Relaxed surfaces of K3ZnH5 (I4/mcm)

Miller indices refer to the conventional cell with roughly a = 7.5 Å, c = 11.1 Å. A slab's termination, or an adsorbate's site, needn't be the most stable one. Unless it was free, the lattice is the bulk crystal's, which may come from another functional.

A (100) slab (30 H, 18 K and 6 Zn atoms), relaxed in r2SCAN:
54
Lattice="7.4625 0 0 0 11.1241 0 0 0 25.6937" pbc="T T F"
K 6.411 0 7.869
K 1.052 5.562 7.869
H 1.08 1.955 8.255
H 6.382 3.607 8.255
H 6.382 7.517 8.255
H 1.08 9.169 8.255
H 4.025 0 9.073
H 3.438 5.562 9.073
Zn 0 2.781 9.17
Zn 0 8.343 9.17
K 3.731 2.781 9.259
K 3.731 8.343 9.259
H 6.681 1.686 10.107
H 0.782 3.876 10.107
H 0.782 7.248 10.107
H 6.681 9.438 10.107
K 1.48 0 10.367
K 5.983 5.562 10.367
K 5.151 0 11.547
K 2.311 5.562 11.547
H 2.807 1.809 11.902
H 4.656 3.753 11.902
H 4.656 7.371 11.902
H 2.807 9.315 11.902
H 0 0 12.847
K 0 2.781 12.847
Zn 3.731 2.781 12.847
H 0 5.562 12.847
K 0 8.343 12.847
Zn 3.731 8.343 12.847
H 4.656 1.809 13.792
H 2.807 3.753 13.792
H 2.807 7.371 13.792
H 4.656 9.315 13.792
K 2.311 0 14.147
K 5.151 5.562 14.147
K 5.983 0 15.327
K 1.48 5.562 15.327
H 0.782 1.686 15.587
H 6.681 3.876 15.587
H 6.681 7.248 15.587
H 0.782 9.438 15.587
K 3.731 2.781 16.435
K 3.731 8.343 16.435
Zn 0 2.781 16.523
Zn 0 8.343 16.523
H 3.438 0 16.621
H 4.025 5.562 16.621
H 6.382 1.955 17.439
H 1.08 3.607 17.439
H 1.08 7.517 17.439
H 6.382 9.169 17.439
K 1.052 0 17.824
K 6.411 5.562 17.824

A (112) slab (30 H, 18 K and 6 Zn atoms), relaxed in r2SCAN:
54
Lattice="7.6668 0 0 0 10.5535 0 0 0 27.0443" pbc="T T F"
K 2.951 4.568 8.125
H 4.789 2.506 8.235
K 5.523 10.479 8.233
H 3.383 9.13 8.975
K 0.944 7.901 9.243
H 5.802 7.965 9.294
H 0.687 5.179 9.44
H 3.488 6.525 9.485
H 0.169 10.5 9.573
Zn 4.214 7.945 9.741
Zn 4.309 2.49 9.823
H 2.679 2.499 9.904
K 7.589 2.634 10.115
H 4.867 3.849 10.537
H 4.969 1.203 10.572
K 2.477 0.033 11.408
K 6.185 5.967 11.382
H 4.19 8.197 11.36
K 2.386 5.207 11.745
K 6.355 9.802 11.793
H 0.865 7.784 11.944
H 7.565 3.985 12.72
H 0.042 1.348 12.824
K 5.003 2.625 13.068
H 2.262 2.793 13.286
H 4.438 0 13.522
Zn 0.639 2.728 13.477
H 4.438 5.277 13.522
Zn 0.571 7.825 13.568
H 6.615 7.76 13.758
K 3.873 7.928 13.976
H 1.168 9.205 14.22
H 1.312 6.569 14.325
H 0.345 2.77 15.101
K 2.522 0.751 15.252
K 6.491 5.347 15.299
K 6.4 10.52 15.637
H 4.687 2.357 15.685
K 2.692 4.586 15.662
H 4.01 6.704 16.508
H 3.907 9.351 16.472
K 1.288 7.919 16.929
H 6.198 8.055 17.14
Zn 4.567 8.064 17.221
Zn 4.663 2.608 17.303
H 1.042 0.053 17.471
H 5.389 4.029 17.559
H 0.523 5.374 17.605
H 3.075 2.588 17.751
K 0.266 2.653 17.801
H 5.494 1.423 18.07
K 3.354 0.074 18.811
H 4.088 8.048 18.809
K 5.926 5.986 18.919

A (110) slab (20 H, 12 K and 4 Zn atoms), relaxed in r2SCAN with the first 10 atoms held:
36
Lattice="7.6668 0 0 -0.4033 7.6562 0 0 0 25.364" pbc="T T F"
H 6.755 4.501 11.738
H 4.14 6.983 11.738
K 1.816 1.914 12.307
H 0 0 13.057
K 5.649 1.914 13.057
H 3.632 3.828 13.057
K 1.614 5.742 13.057
K 5.448 5.742 13.806
H 3.124 0.673 14.376
H 0.508 3.155 14.376
H 0.155 0.164 7.841
H 3.476 3.664 7.841
K 5.649 1.914 8.056
K 1.614 5.742 8.056
K 1.816 1.914 8.666
H 6.91 4.355 9.045
H 3.986 7.129 9.045
K 4.187 4.414 10.364
K 6.708 7.071 10.364
Zn 3.798 0.033 10.465
H 4.004 1.663 10.519
H 7.294 2.165 10.519
Zn -0.167 3.795 10.465
H 1.45 4.086 10.519
H 1.778 7.398 10.519
H 5.504 0.194 15.652
K 0.574 0.605 15.698
K 3.058 3.223 15.698
H 5.794 3.634 15.652
Zn 7.442 3.85 15.696
H -0.096 5.507 15.652
H 3.324 5.978 15.652
Zn 3.453 7.634 15.696
H 3.167 0.632 17.017
H 0.464 3.196 17.017
K 5.448 5.742 17.37

A (301) slab (50 H, 30 K and 10 Zn atoms), relaxed in r2SCAN with the first 35 atoms held:
90
Lattice="7.4625 0 0 -3.7312 17.0982 0 0 0 28.7319" pbc="T T F"
K 1.336 11.379 12.028
H -0.933 13.226 12.029
K 0 2.714 12.545
Zn 3.731 2.714 12.545
H 0.933 15.135 12.456
H 4.664 7.391 12.635
H 2.798 9.3 13.062
K -2.396 11.147 13.063
H 4.664 1.556 13.242
H 0 5.428 13.152
K -1.336 16.807 13.242
H 2.798 3.465 13.669
K 0 8.142 13.759
Zn 3.731 8.142 13.759
H 2.798 12.819 13.849
H -2.798 14.728 14.276
K 2.396 16.575 14.276
H 0 10.856 14.366
K 5.067 5.137 14.456
H 2.798 6.984 14.456
H 4.664 8.893 14.883
K 0 13.57 14.973
Zn 3.731 13.57 14.973
H 0.933 1.149 15.063
H 6.529 3.058 15.49
K 1.336 4.905 15.49
H 0 16.284 15.58
K 2.396 10.565 15.669
H 4.664 12.412 15.67
H 2.798 14.321 16.097
Zn 0 1.9 16.187
K 3.731 1.9 16.187
H -0.933 6.577 16.276
H 0.933 8.486 16.703
K -1.336 10.333 16.704
H 1.308 2.86 8.105
H -0.94 4.535 8.197
K 1.018 6.479 8.308
Zn 0.004 3.431 8.952
K 3.894 3.705 9.068
H -1.089 8.295 9.08
H 6.527 2.142 9.448
H 1.04 9.955 9.439
H 3.413 6.238 9.478
K -1.087 11.866 9.459
K 1.305 0.583 9.623
Zn -0.02 8.929 10.149
H 0.971 13.682 10.204
H 0.64 4.205 10.272
K 3.678 8.916 10.295
H 3.99 11.665 10.63
H -0.95 15.564 10.613
K 5.062 0.24 10.787
K 6.028 5.997 10.828
H 0.789 7.674 10.827
H 2.877 1.92 11.337
H -0.832 9.779 11.293
Zn 0.003 14.386 11.317
K 3.718 14.196 11.62
H 3.703 16.976 11.737
H 4.649 3.85 11.781
K 2.307 5.727 11.929
H 6.531 0.719 16.82
H 3.745 4.721 16.791
K -2.32 16.067 16.957
H 0.973 2.652 17.249
K 3.745 7.426 17.282
H 0.818 11.928 17.321
Zn 0.017 7.311 17.407
H -0.783 14.008 17.835
H 1.059 6.213 18.025
H 3.484 10.046 18.021
K 1.531 15.71 18.027
H 3.14 0.152 18.343
K 6.116 4.332 18.252
H -0.961 8.048 18.483
Zn 0.018 12.753 18.51
K 3.807 12.769 18.545
H 4.429 2.349 19.049
H -1.04 11.683 19.157
K 1.078 9.813 19.292
H 4.016 15.396 19.277
K 2.242 3.935 19.429
Zn 3.689 1.016 19.64
H 1.099 13.299 19.601
K 7.172 1.139 20.097
H -0.085 3.697 20.317
H 1.01 17.066 20.353
K -1.071 15.306 20.468
H 2.419 1.314 20.61
